Relaxed crystal structures

ZrGeTe (P4/nmm), relaxed in rev-vdW-DF2:
{"group": "P4/nmm", "origin": 2, "cell": {"a": 3.885, "c": 8.628}, "sites": [["Zr", "2c", 0.25, 0.25, 0.247], ["Ge", "2a", 0.75, 0.25, 0], ["Te", "2c", 0.25, 0.25, 0.6218]]}

Zr3Bi2Te (Cmcm), relaxed in r2SCAN+rVV10:
{"group": "Cmcm", "cell": {"a": 3.854, "b": 10.625, "c": 14.332}, "sites": [["Zr", "4c", 0, 0.1141, 0.25], ["Zr", "8f", 0, 0.4285, 0.1095], ["Bi", "8f", 0, 0.1401, 0.0493], ["Te", "4c", 0, 0.8282, 0.25]]}

Sc4NiTe (Pnma), relaxed in r2SCAN+rVV10:
{"group": "Pnma", "cell": {"a": 7.595, "b": 3.697, "c": 17.807}, "sites": [["Sc", "4c", 0.0079, 0.25, 0.0666], ["Sc", "4c", 0.3592, 0.25, 0.9508], ["Sc", "4c", 0.354, 0.25, 0.1472], ["Sc", "4c", 0.4586, 0.25, 0.7116], ["Ni", "4c", 0.2395, 0.25, 0.5517], ["Te", "4c", 0.237, 0.25, 0.3124]]}

Hf2Te (C2/m), relaxed in r2SCAN+rVV10:
{"group": "C2/m", "cell": {"a": 15.172, "b": 3.731, "c": 10.045, "beta": 90.52}, "sites": [["Hf", "4i", 0.088, 0, 0.4231], ["Hf", "4i", 0.2209, 0, 0.127], ["Hf", "4i", 0.2504, 0, 0.617], ["Hf", "4i", 0.4108, 0, 0.3426], ["Te", "4i", 0.133, 0, 0.8705], ["Te", "4i", 0.4177, 0, 0.8025]]}

Hf2Te (P4/nmm), relaxed in r2SCAN+rVV10:
{"group": "P4/nmm", "origin": 2, "cell": {"a": 3.779, "c": 10.249}, "sites": [["Hf", "2c", 0.25, 0.25, 0.0619], ["Hf", "2c", 0.25, 0.25, 0.7662], ["Te", "2c", 0.25, 0.25, 0.3591]]}

HfGeTe (P4/nmm), no spin, relaxed in r2SCAN+rVV10:
{"group": "P4/nmm", "origin": 2, "cell": {"a": 3.721, "c": 9.908}, "sites": [["Hf", "2c", 0.25, 0.25, 0.214], ["Ge", "2a", 0.75, 0.25, 0], ["Te", "2c", 0.25, 0.25, 0.6526]]}
